Relaxed surfaces of NiAsTe (P213)

Miller indices refer to the conventional cell with roughly a = 6.1 Å. A slab's termination, or an adsorbate's site, needn't be the most stable one. Unless it was free, the lattice is the bulk crystal's, which may come from another functional.

A (100) slab with H added as an adsorbate (8 As, 1 H, 8 Ni and 8 Te atoms), relaxed in r2SCAN with the first 12 atoms held:
25
Lattice="6.0856 0 0 0 6.0856 0 0 0 24.945" pbc="T T F"
Te 0.627 2.338 5.813
As 3.573 3.65 5.99
Ni 1.566 4.567 6.764
Ni 4.452 1.656 6.892
Te 5.271 5.329 7.226
As 2.236 0.779 7.261
As 5.43 2.304 8.974
Te 2.385 3.77 8.972
Ni 1.529 1.446 9.626
Ni 4.732 4.49 9.788
As 0.835 5.326 10.437
Te 3.877 0.746 10.464
Te 0.894 2.323 12.023
As 3.937 3.829 12.033
Ni 4.602 1.598 12.722
Ni 1.757 4.68 12.687
As 2.471 0.793 13.521
Te 5.502 5.398 13.507
H 5.032 2.112 14.294
Te 2.476 3.94 15.267
Ni 1.695 1.538 15.694
As 5.617 2.505 15.8
Ni 4.849 4.773 15.836
As 0.819 5.616 16.552
Te 3.882 0.825 16.862

A (100) slab with H added as an adsorbate (8 As, 1 H, 8 Ni and 8 Te atoms), relaxed in r2SCAN with the first 12 atoms held:
25
Lattice="6.0856 0 0 0 6.0856 0 0 0 24.945" pbc="T T F"
Te 0.627 2.338 5.813
As 3.573 3.65 5.99
Ni 1.566 4.567 6.764
Ni 4.452 1.656 6.892
Te 5.271 5.329 7.226
As 2.236 0.779 7.261
As 5.43 2.304 8.974
Te 2.385 3.77 8.972
Ni 1.529 1.446 9.626
Ni 4.732 4.49 9.788
As 0.835 5.326 10.437
Te 3.877 0.746 10.464
Te 0.866 2.291 12.003
As 3.906 3.794 11.995
Ni 1.715 4.646 12.656
Ni 4.608 1.594 12.811
Te 5.445 5.348 13.448
As 2.438 0.735 13.482
As 5.393 2.242 15.234
Te 2.368 3.724 15.244
Ni 1.545 1.363 15.64
Ni 4.7 4.499 15.745
As 0.669 5.39 16.446
Te 3.794 0.658 16.676
H 1.123 5.063 17.867

A (100) slab with H added as an adsorbate (8 As, 1 H, 8 Ni and 8 Te atoms), relaxed in r2SCAN with the first 12 atoms held:
25
Lattice="6.0856 0 0 0 6.0856 0 0 0 24.945" pbc="T T F"
Te 0.627 2.338 5.813
As 3.573 3.65 5.99
Ni 1.566 4.567 6.764
Ni 4.452 1.656 6.892
Te 5.271 5.329 7.226
As 2.236 0.779 7.261
As 5.43 2.304 8.974
Te 2.385 3.77 8.972
Ni 1.529 1.446 9.626
Ni 4.732 4.49 9.788
As 0.835 5.326 10.437
Te 3.877 0.746 10.464
Te 0.846 2.296 11.979
As 3.878 3.791 11.997
Ni 1.693 4.63 12.671
Ni 4.586 1.592 12.824
As 2.404 0.737 13.466
Te 5.414 5.34 13.484
As 5.359 2.241 15.17
Te 2.291 3.811 15.189
Ni 1.499 1.398 15.565
Ni 4.727 4.527 15.756
As 0.691 5.479 16.524
Te 3.763 0.722 16.653
H 4.645 3.935 17.086

A (100) slab (8 As, 8 Ni and 8 Te atoms), relaxed in r2SCAN with the first 12 atoms held:
24
Lattice="6.0856 0 0 0 6.0856 0 0 0 24.945" pbc="T T F"
Te 0.627 2.338 5.813
As 3.573 3.65 5.99
Ni 1.566 4.567 6.764
Ni 4.452 1.656 6.892
Te 5.271 5.329 7.226
As 2.236 0.779 7.261
As 5.43 2.304 8.974
Te 2.385 3.77 8.972
Ni 1.529 1.446 9.626
Ni 4.732 4.49 9.788
As 0.835 5.326 10.437
Te 3.877 0.746 10.464
Te 0.84 2.29 11.982
As 3.885 3.802 12.007
Ni 1.696 4.632 12.654
Ni 4.58 1.593 12.819
As 2.394 0.732 13.472
Te 5.436 5.355 13.473
As 5.287 2.261 15.183
Te 2.238 3.796 15.22
Ni 1.42 1.384 15.554
Ni 4.619 4.559 15.682
As 0.539 5.476 16.461
Te 3.678 0.699 16.629

A (100) slab with CO added as an adsorbate (8 As, 1 C, 8 Ni, 1 O and 8 Te atoms), relaxed in r2SCAN with the first 12 atoms held:
26
Lattice="6.0856 0 0 0 6.0856 0 0 0 24.945" pbc="T T F"
Te 0.627 2.338 5.813
As 3.573 3.65 5.99
Ni 1.566 4.567 6.764
Ni 4.452 1.656 6.892
Te 5.271 5.329 7.226
As 2.236 0.779 7.261
As 5.43 2.304 8.974
Te 2.385 3.77 8.972
Ni 1.529 1.446 9.626
Ni 4.732 4.49 9.788
As 0.835 5.326 10.437
Te 3.877 0.746 10.464
Te 0.842 2.3 11.963
As 3.884 3.803 12.008
Ni 1.691 4.643 12.664
Ni 4.582 1.587 12.82
As 2.403 0.757 13.433
Te 5.426 5.33 13.55
As 5.358 2.231 15.086
Te 2.269 3.853 15.148
Ni 1.485 1.468 15.513
Ni 4.704 4.548 15.873
As 0.773 5.601 16.508
Te 3.709 0.844 16.673
C 4.667 4.005 17.569
O 4.674 3.762 18.683
